Relaxed structures from a DFT study of an adatom of O on free-standing monolayer GeS (puckered)

They can include metastable forms and reference structures, such as a clean host or a free molecule. Learned potentials proposed many of the starting structures, and made any amorphous part.

A slab (Ge50OS50, charge +2), relaxed in rev-vdW-DF2:
101
Lattice="18.3517 0 0 0 21.881 0 0 0 19" pbc="T T F"
Ge 14.681 12.981 7.508
S 12.852 16.066 7.472
Ge 0.033 13.039 7.643
Ge 18.346 17.298 7.636
Ge 14.631 8.662 7.742
Ge 3.74 13.053 7.654
Ge 7.379 13.169 7.721
Ge 11.033 13.164 7.682
Ge 3.724 8.73 7.764
Ge 7.388 8.696 7.764
Ge 10.97 8.653 7.752
Ge 18.346 8.711 7.758
S 1.896 15.703 7.843
Ge 3.624 17.455 7.753
Ge 7.198 17.703 7.807
Ge 10.839 17.84 7.757
Ge 7.302 0.104 7.925
Ge 7.367 4.258 7.892
Ge 11.005 4.263 7.907
Ge 3.67 4.382 7.881
Ge 14.609 4.388 7.91
Ge 18.32 4.45 7.935
S 1.868 11.416 7.915
S 16.484 11.413 7.904
S 12.78 11.477 7.924
S 16.468 15.731 7.904
S 9.099 16.111 7.939
Ge 3.585 0.149 7.998
S 5.626 11.455 7.956
S 5.473 15.936 8.028
S 9.167 7.02 8.07
S 12.798 7.043 8.068
S 1.855 7.112 8.072
S 5.558 7.087 8.073
S 16.489 7.074 8.068
S 9.26 11.605 8.073
Ge 14.778 17.564 8.059
S 1.702 20.28 8.12
S 9.171 20.307 8.14
S 5.394 20.363 8.125
Ge 18.108 21.828 8.067
Ge 11.133 21.874 8.076
S 9.192 2.587 8.227
S 5.475 2.669 8.177
S 1.814 2.8 8.248
S 16.468 2.828 8.247
S 12.841 2.675 8.27
S 12.98 20.156 8.409
Ge 14.858 21.814 8.373
S 16.611 20.257 9.118
Ge 13.017 15.319 9.582
S 14.602 13.702 9.905
S 0.019 13.559 10.01
S 3.726 13.572 10.012
S 18.322 17.58 10.015
S 3.726 9.342 10.11
S 7.411 9.336 10.126
S 11.002 9.28 10.114
S 14.632 9.298 10.094
S 18.331 9.333 10.111
S 7.405 13.78 10.074
S 11.175 14.103 10.118
Ge 1.598 19.112 10.064
S 7.337 4.876 10.229
S 10.973 4.917 10.248
S 3.697 4.99 10.23
Ge 1.843 15.228 10.249
S 3.584 18.045 10.243
S 10.855 18.033 10.173
S 7.208 18.153 10.201
S 7.298 0.481 10.317
S 18.316 0.944 10.326
S 0.001 5.035 10.282
S 14.637 4.991 10.265
Ge 12.81 10.915 10.323
Ge 16.486 10.927 10.295
Ge 1.87 10.972 10.309
Ge 5.564 10.985 10.338
Ge 16.589 15.22 10.268
Ge 9.093 15.61 10.302
S 11.029 0.473 10.435
S 3.61 0.597 10.357
Ge 9.215 10.926 10.434
Ge 5.474 15.252 10.378
Ge 9.148 6.541 10.453
Ge 5.562 6.585 10.452
Ge 12.771 6.595 10.465
Ge 1.869 6.665 10.455
Ge 16.48 6.658 10.462
S 14.11 17.134 10.46
Ge 9.062 19.767 10.494
Ge 5.408 19.855 10.473
S 14.653 0.754 10.614
Ge 9.17 2.109 10.603
Ge 5.491 2.189 10.56
Ge 1.941 2.42 10.628
Ge 16.4 2.525 10.642
Ge 12.759 2.287 10.67
Ge 12.779 19.391 10.663
O 1.077 20.146 11.388
Ge 17.658 20.706 11.528

A slab (Ge50OS50, charge +1, net moment 1 μB), relaxed in r2SCAN+rVV10:
101
Lattice="17.6653 0 0 0 23.0312 0 0 0 19" pbc="T T F"
Ge 0.012 18.162 7.614
Ge 0.01 13.705 7.736
Ge 3.571 13.658 7.717
Ge 3.519 18.289 7.73
Ge 7.069 13.707 7.757
Ge 10.587 13.789 7.791
Ge 14.101 13.752 7.75
S 12.319 16.836 7.766
Ge 6.993 18.461 7.813
Ge 10.501 18.488 7.771
Ge 3.56 4.557 7.941
Ge 3.547 9.141 7.852
Ge 7.093 9.14 7.867
Ge 10.591 9.134 7.88
Ge 14.113 9.13 7.874
Ge 17.645 9.136 7.857
S 1.851 16.589 7.904
Ge 7.137 0.015 7.973
Ge 3.536 0.079 7.96
Ge 7.096 4.5 7.957
Ge 10.595 4.514 7.976
Ge 14.066 4.594 7.978
Ge 17.652 4.611 7.985
S 15.872 16.623 7.952
S 8.76 16.846 8.022
Ge 14.2 18.409 7.968
S 1.708 21.427 8.038
Ge 17.471 22.966 7.997
S 1.77 12.082 8.054
S 5.344 12.059 8.072
S 8.864 12.165 8.146
S 12.337 12.181 8.135
S 15.854 12.163 8.116
S 5.293 16.784 8.094
Ge 10.75 22.918 8.121
S 1.76 7.546 8.195
S 5.321 7.542 8.191
S 8.84 7.523 8.209
S 12.351 7.534 8.223
S 15.881 7.528 8.218
S 5.283 21.476 8.173
S 5.303 2.91 8.283
S 8.85 2.887 8.32
S 1.764 2.985 8.313
S 15.857 3.02 8.309
S 8.881 21.392 8.287
Ge 14.242 22.91 8.349
S 12.36 2.932 8.35
S 12.483 21.273 8.546
S 16.012 21.424 9.023
S 17.645 18.673 9.914
Ge 1.554 20.187 9.921
S 0.033 14.413 10.024
S 3.563 14.364 10.009
S 7.072 14.457 10.048
Ge 12.43 16.259 10.001
S 3.541 9.867 10.143
S 17.649 9.888 10.144
S 10.614 14.645 10.081
S 14.078 14.601 10.058
S 10.502 18.89 10.146
S 6.968 19.103 10.148
S 17.657 0.943 10.249
S 7.066 5.248 10.239
S 3.548 5.295 10.226
S 7.091 9.867 10.167
S 10.6 9.875 10.177
S 14.116 9.882 10.164
S 3.495 19.1 10.151
S 3.507 0.633 10.28
S 7.069 0.599 10.299
S 0.004 5.306 10.273
S 10.584 5.274 10.264
S 14.111 5.301 10.278
Ge 1.811 16.016 10.261
Ge 15.979 16.084 10.286
Ge 8.764 16.155 10.34
S 13.934 18.445 10.317
S 10.615 0.628 10.401
Ge 1.775 11.492 10.391
Ge 5.315 11.477 10.408
Ge 15.883 11.491 10.435
Ge 5.272 15.982 10.391
S 14.111 0.815 10.544
Ge 1.787 6.922 10.514
Ge 5.328 6.893 10.508
Ge 8.817 6.877 10.527
Ge 12.329 6.904 10.548
Ge 15.885 6.92 10.542
Ge 8.839 11.482 10.467
Ge 12.353 11.49 10.453
Ge 8.818 20.591 10.547
Ge 5.269 20.786 10.461
Ge 5.315 2.222 10.588
Ge 8.831 2.224 10.633
Ge 1.9 2.402 10.624
Ge 15.82 2.514 10.639
Ge 12.277 2.359 10.688
Ge 12.398 20.255 10.733
O 1.059 21.248 11.217
Ge 16.996 21.811 11.386

A slab (Ge50OS50, charge +1, net moment 1 μB), relaxed in rev-vdW-DF2:
101
Lattice="18.3517 0 0 0 21.881 0 0 0 19" pbc="T T F"
Ge 3.688 13.028 7.727
Ge 7.331 13.039 7.744
Ge 18.313 17.31 7.667
Ge 3.681 8.752 7.847
Ge 18.336 8.752 7.842
Ge 10.983 13.129 7.794
Ge 14.639 13.114 7.776
Ge 18.344 13.072 7.753
Ge 3.683 17.432 7.762
Ge 10.98 17.547 7.839
Ge 7.371 4.327 7.902
Ge 11.012 4.325 7.911
Ge 3.693 4.39 7.901
Ge 14.614 4.422 7.901
Ge 18.336 4.452 7.939
Ge 7.353 8.764 7.864
Ge 10.988 8.767 7.861
Ge 14.65 8.765 7.857
S 1.903 15.73 7.877
S 16.469 15.738 7.938
S 12.806 15.873 7.941
Ge 7.317 17.587 7.857
Ge 18.205 0.025 8.012
Ge 3.684 0.136 7.989
Ge 7.417 0.059 7.972
S 1.83 11.417 8.006
S 5.524 11.371 8.004
S 9.169 11.441 8.046
S 16.482 11.472 8.046
S 9.117 15.925 8.02
Ge 14.673 17.532 7.959
S 1.827 7.113 8.088
S 5.519 7.116 8.088
S 9.176 7.113 8.1
S 12.819 7.132 8.113
S 16.489 7.119 8.104
S 12.808 11.482 8.073
S 5.507 15.89 8.054
S 1.78 20.311 8.066
S 5.488 20.347 8.128
Ge 11.147 21.864 8.086
S 5.511 2.703 8.182
S 9.191 2.675 8.217
S 12.844 2.717 8.243
S 1.831 2.795 8.23
S 16.467 2.831 8.2
S 9.237 20.273 8.214
Ge 14.829 21.824 8.287
S 12.963 20.223 8.429
S 16.664 20.293 8.875
S 0.015 17.653 10.04
Ge 1.683 19.139 10.014
S 0.017 13.633 10.11
S 3.693 13.573 10.077
S 7.322 13.628 10.104
S 10.973 13.718 10.134
S 14.638 13.709 10.14
S 7.342 4.943 10.241
S 3.689 4.987 10.249
S 3.666 9.295 10.202
S 7.35 9.299 10.222
S 10.997 9.317 10.22
S 14.658 9.326 10.212
S 18.333 9.312 10.195
S 10.967 17.921 10.241
S 3.655 18.061 10.237
S 7.282 18.109 10.237
S 7.347 0.521 10.349
S 3.656 0.597 10.343
S 18.31 0.923 10.311
S 10.989 4.967 10.255
S 14.645 5.008 10.26
S 18.345 5.011 10.288
Ge 1.837 15.271 10.277
Ge 16.503 15.274 10.301
Ge 12.868 15.448 10.303
S 14.643 17.73 10.316
S 11.031 0.566 10.428
Ge 5.506 10.945 10.396
Ge 1.834 10.953 10.393
Ge 9.167 10.965 10.433
Ge 12.818 10.969 10.448
Ge 16.501 10.962 10.421
Ge 5.488 15.199 10.396
Ge 9.146 15.306 10.368
S 14.674 0.741 10.55
Ge 1.853 6.647 10.465
Ge 5.538 6.614 10.461
Ge 9.159 6.598 10.47
Ge 12.794 6.632 10.486
Ge 16.49 6.655 10.482
Ge 5.524 19.83 10.473
Ge 5.531 2.201 10.559
Ge 9.19 2.182 10.595
Ge 12.792 2.302 10.638
Ge 1.957 2.388 10.604
Ge 16.407 2.503 10.591
Ge 9.203 19.644 10.552
Ge 12.939 19.37 10.722
O 1.125 20.209 11.298
Ge 17.637 20.566 11.333

A slab (Ge50OS50), relaxed in rev-vdW-DF2:
101
Lattice="18.3517 0 0 0 21.881 0 0 0 19" pbc="T T F"
Ge 14.801 20.904 7.377
Ge 0.028 21.327 7.888
O 15.406 0.595 8.071
S 16.461 3.315 8.41
S 16.649 19.636 8.439
Ge 3.675 21.804 8.396
S 1.788 2.961 8.538
Ge 7.391 0.004 8.555
Ge 11.142 -0.001 8.585
Ge 3.715 4.508 8.597
Ge 0.074 4.776 8.619
Ge 14.481 4.759 8.649
Ge 0.064 17.261 8.591
Ge 14.651 17.304 8.639
S 1.924 20.018 8.62
Ge 7.365 4.412 8.684
Ge 10.984 4.464 8.701
Ge 3.72 17.355 8.706
S 5.5 2.781 8.755
Ge 7.364 17.473 8.787
Ge 11.025 17.484 8.775
S 5.524 20.241 8.781
S 12.903 20.164 8.849
S 9.239 20.264 8.837
S 9.196 2.764 8.87
S 12.874 2.891 8.869
Ge 3.707 8.837 8.935
Ge 0.01 8.882 8.894
Ge 14.632 8.907 8.915
Ge 0.028 13.107 8.904
Ge 14.655 13.115 8.919
S 16.492 7.255 9.035
Ge 7.313 8.817 8.958
Ge 10.936 8.885 8.96
Ge 3.716 13.126 8.964
Ge 7.348 13.133 8.992
Ge 10.966 13.126 8.976
S 16.519 15.703 8.952
S 5.496 7.149 9.12
S 1.85 7.218 9.084
S 9.139 7.187 9.107
S 12.783 7.276 9.111
S 1.932 15.683 9.062
S 12.785 15.746 9.062
S 5.567 15.802 9.131
S 1.875 11.487 9.188
S 5.541 11.488 9.247
S 12.803 11.49 9.216
S 16.512 11.489 9.172
S 9.187 15.87 9.15
S 9.146 11.48 9.271
Ge 16.065 1.386 9.522
S 18.124 0.471 10.075
S 3.501 0.592 10.706
Ge 1.585 2.188 10.774
S 7.314 0.552 10.903
S 11.11 0.565 10.925
S 0.034 17.982 10.911
S 14.728 17.992 10.944
Ge 16.551 19.637 10.882
S 3.605 4.795 11.008
S 18.324 4.92 11.013
S 14.656 4.988 11.047
S 3.665 18.124 11.007
Ge 1.803 19.699 11.036
Ge 5.413 2.175 11.084
S 7.309 4.82 11.076
S 10.978 4.936 11.086
S 7.344 18.213 11.084
S 11.075 18.179 11.097
Ge 9.218 2.135 11.205
Ge 12.875 2.398 11.232
S 0.016 13.689 11.248
Ge 5.486 19.822 11.175
Ge 9.232 19.85 11.222
Ge 12.986 19.762 11.208
S 14.893 1.056 11.333
S 0.004 9.307 11.274
S 3.676 9.29 11.312
S 7.32 9.257 11.344
S 10.978 9.3 11.348
S 14.671 9.315 11.299
S 3.715 13.677 11.325
S 7.361 13.729 11.345
S 10.994 13.714 11.325
S 14.682 13.706 11.26
Ge 5.46 6.412 11.417
Ge 1.826 6.488 11.395
Ge 9.121 6.506 11.418
Ge 12.806 6.584 11.434
Ge 16.501 6.589 11.356
Ge 1.868 15.325 11.443
Ge 12.843 15.36 11.445
Ge 16.533 15.354 11.362
Ge 1.85 10.939 11.543
Ge 16.521 10.955 11.531
Ge 5.523 15.356 11.512
Ge 9.186 15.386 11.522
Ge 5.509 10.918 11.598
Ge 9.132 10.917 11.623
Ge 12.819 10.945 11.573

A slab (Ge50OS50, charge -1, net moment 1 μB), relaxed in rev-vdW-DF2:
101
Lattice="18.3517 0 0 0 21.881 0 0 0 19" pbc="T T F"
Ge 14.832 21.071 7.474
Ge 18.312 21.521 8.081
S 16.544 3.332 8.169
O 15.485 0.648 8.297
Ge 0.059 4.753 8.424
Ge 3.649 21.811 8.393
S 1.776 2.892 8.492
Ge 3.675 4.455 8.5
Ge 14.527 4.611 8.487
S 16.653 19.714 8.502
Ge 7.347 21.854 8.531
Ge 7.384 4.392 8.617
Ge 0.041 17.343 8.591
S 1.882 20.085 8.625
Ge 11.061 21.847 8.575
S 5.499 2.781 8.703
Ge 11.112 4.294 8.672
Ge 3.686 17.357 8.652
Ge 7.327 17.436 8.709
Ge 14.637 17.44 8.688
S 9.2 2.717 8.829
Ge -0.001 8.893 8.793
Ge 3.715 8.875 8.842
Ge 14.633 8.88 8.823
Ge 0.001 13.144 8.843
Ge 10.988 17.524 8.766
S 5.495 20.219 8.75
S 9.169 20.222 8.814
S 12.844 20.16 8.801
S 12.944 2.684 8.912
S 16.49 7.245 8.923
Ge 7.364 8.798 8.858
Ge 10.982 8.846 8.881
Ge 3.706 13.131 8.882
Ge 7.362 13.149 8.917
Ge 10.984 13.168 8.921
Ge 14.646 13.165 8.873
S 16.49 15.797 8.94
S 9.189 7.149 9.016
S 5.515 7.173 8.997
S 12.813 7.239 9.04
S 1.86 7.273 8.974
S 1.907 15.69 8.989
S 5.521 15.769 9.025
S 9.154 15.836 9.041
S 12.795 15.83 9.04
S 1.842 11.505 9.088
S 5.549 11.489 9.137
S 12.813 11.526 9.149
S 16.492 11.527 9.098
S 9.178 11.511 9.186
Ge 15.926 1.521 9.832
S 18.136 0.494 10.316
S 3.516 0.595 10.699
Ge 1.568 2.189 10.772
S 18.325 4.923 10.848
S 10.975 0.469 10.938
S 7.265 0.555 10.873
S 3.612 4.845 10.898
S 14.723 4.898 10.893
S 0.06 17.991 10.915
Ge 16.575 19.715 10.936
Ge 5.385 2.187 11.039
S 7.327 4.838 10.995
S 11.033 4.865 11.031
S 3.652 18.093 10.956
S 7.283 18.118 11.016
S 14.713 18.118 11.001
Ge 1.808 19.713 11.025
S 10.988 18.131 11.077
Ge 5.463 19.762 11.131
Ge 9.149 2.127 11.168
Ge 16.505 6.536 11.237
S 3.682 9.315 11.219
S 7.349 9.257 11.237
S 14.676 9.32 11.205
S 18.341 9.317 11.172
S 3.697 13.648 11.241
S 14.676 13.746 11.214
S 18.347 13.713 11.189
Ge 9.173 19.746 11.201
Ge 12.996 19.931 11.166
Ge 12.861 2.044 11.31
Ge 5.466 6.445 11.292
Ge 1.803 6.501 11.269
Ge 9.186 6.468 11.325
Ge 12.884 6.477 11.342
S 11.002 9.295 11.263
S 7.35 13.729 11.265
S 10.996 13.758 11.267
Ge 16.525 15.391 11.328
S 14.546 0.306 11.404
Ge 1.836 10.949 11.438
Ge 16.511 10.959 11.446
Ge 1.863 15.331 11.363
Ge 5.503 15.337 11.41
Ge 9.172 15.427 11.416
Ge 12.833 15.409 11.407
Ge 5.531 10.932 11.482
Ge 9.159 10.913 11.526
Ge 12.835 10.942 11.491

A slab (Ge50OS50, charge -2), relaxed in rev-vdW-DF2:
101
Lattice="18.3517 0 0 0 21.881 0 0 0 19" pbc="T T F"
O 16.513 0.563 7.243
Ge 14.954 21.65 7.785
Ge 18.073 21.647 7.782
Ge 3.642 21.503 8.518
Ge 11.044 21.502 8.52
Ge 3.693 4.483 8.645
Ge 10.991 4.483 8.647
S 16.514 19.761 8.59
S 1.829 2.922 8.666
S 12.855 2.922 8.67
S 16.517 3.148 8.686
Ge 7.342 4.411 8.679
Ge 0.025 4.669 8.653
Ge 14.659 4.669 8.655
Ge 7.343 21.696 8.665
S 5.501 2.782 8.787
S 9.183 2.782 8.788
Ge 0.024 17.438 8.832
Ge 14.656 17.437 8.835
S 2.014 19.788 8.901
S 12.669 19.784 8.907
Ge 0.02 8.899 8.994
Ge 3.705 8.904 9.049
Ge 14.664 8.899 8.995
Ge 7.342 17.276 9.046
Ge 3.689 17.467 9.015
Ge 10.995 17.469 9.019
S 5.57 20.05 9.016
S 9.115 20.051 9.018
S 1.867 7.269 9.131
S 12.816 7.269 9.133
S 16.518 7.258 9.091
Ge 7.342 8.889 9.08
Ge 10.979 8.904 9.051
Ge 0.013 13.18 9.097
Ge 14.67 13.179 9.098
S 16.517 15.793 9.15
S 5.522 7.237 9.178
S 9.162 7.237 9.179
Ge 3.686 13.18 9.182
Ge 7.342 13.201 9.248
Ge 10.997 13.179 9.184
S 1.839 11.525 9.349
S 16.517 11.541 9.31
S 1.89 15.791 9.251
S 12.792 15.79 9.254
S 5.506 11.527 9.407
S 9.177 11.527 9.408
S 12.844 11.524 9.351
S 5.533 15.687 9.411
S 9.15 15.686 9.411
S 14.76 0.492 10.236
S 18.274 0.491 10.231
S 3.595 0.511 10.772
S 11.088 0.511 10.774
S 7.341 0.568 10.947
Ge 1.66 2.045 10.903
Ge 13.023 2.046 10.907
Ge 16.518 2.026 10.853
S 3.657 4.863 11.048
Ge 16.516 19.82 10.983
Ge 5.423 2.141 11.107
Ge 9.26 2.141 11.108
S 7.342 4.825 11.073
S 11.027 4.863 11.05
S 0.017 4.952 11.069
S 14.667 4.953 11.071
S 14.701 18.078 11.146
S 18.333 18.08 11.143
Ge 1.845 19.708 11.245
Ge 12.837 19.705 11.251
Ge 5.502 6.439 11.448
Ge 9.181 6.439 11.45
Ge 1.854 6.521 11.429
Ge 12.83 6.521 11.431
Ge 16.518 6.55 11.404
S 3.662 9.292 11.435
S 11.021 9.293 11.438
S 14.694 9.286 11.382
S 18.342 9.286 11.381
S 14.695 13.737 11.436
S 18.34 13.737 11.435
S 3.72 18.018 11.367
S 10.961 18.016 11.372
S 7.341 18.055 11.35
Ge 5.512 19.697 11.421
Ge 9.17 19.697 11.423
S 7.341 9.292 11.467
S 3.634 13.67 11.548
S 11.049 13.668 11.55
Ge 16.518 15.433 11.525
Ge 16.518 10.932 11.643
S 7.341 13.583 11.631
Ge 1.826 15.388 11.611
Ge 12.856 15.386 11.614
Ge 1.829 10.926 11.678
Ge 5.505 10.933 11.731
Ge 9.177 10.933 11.732
Ge 12.855 10.926 11.68
Ge 5.506 15.279 11.756
Ge 9.177 15.278 11.757
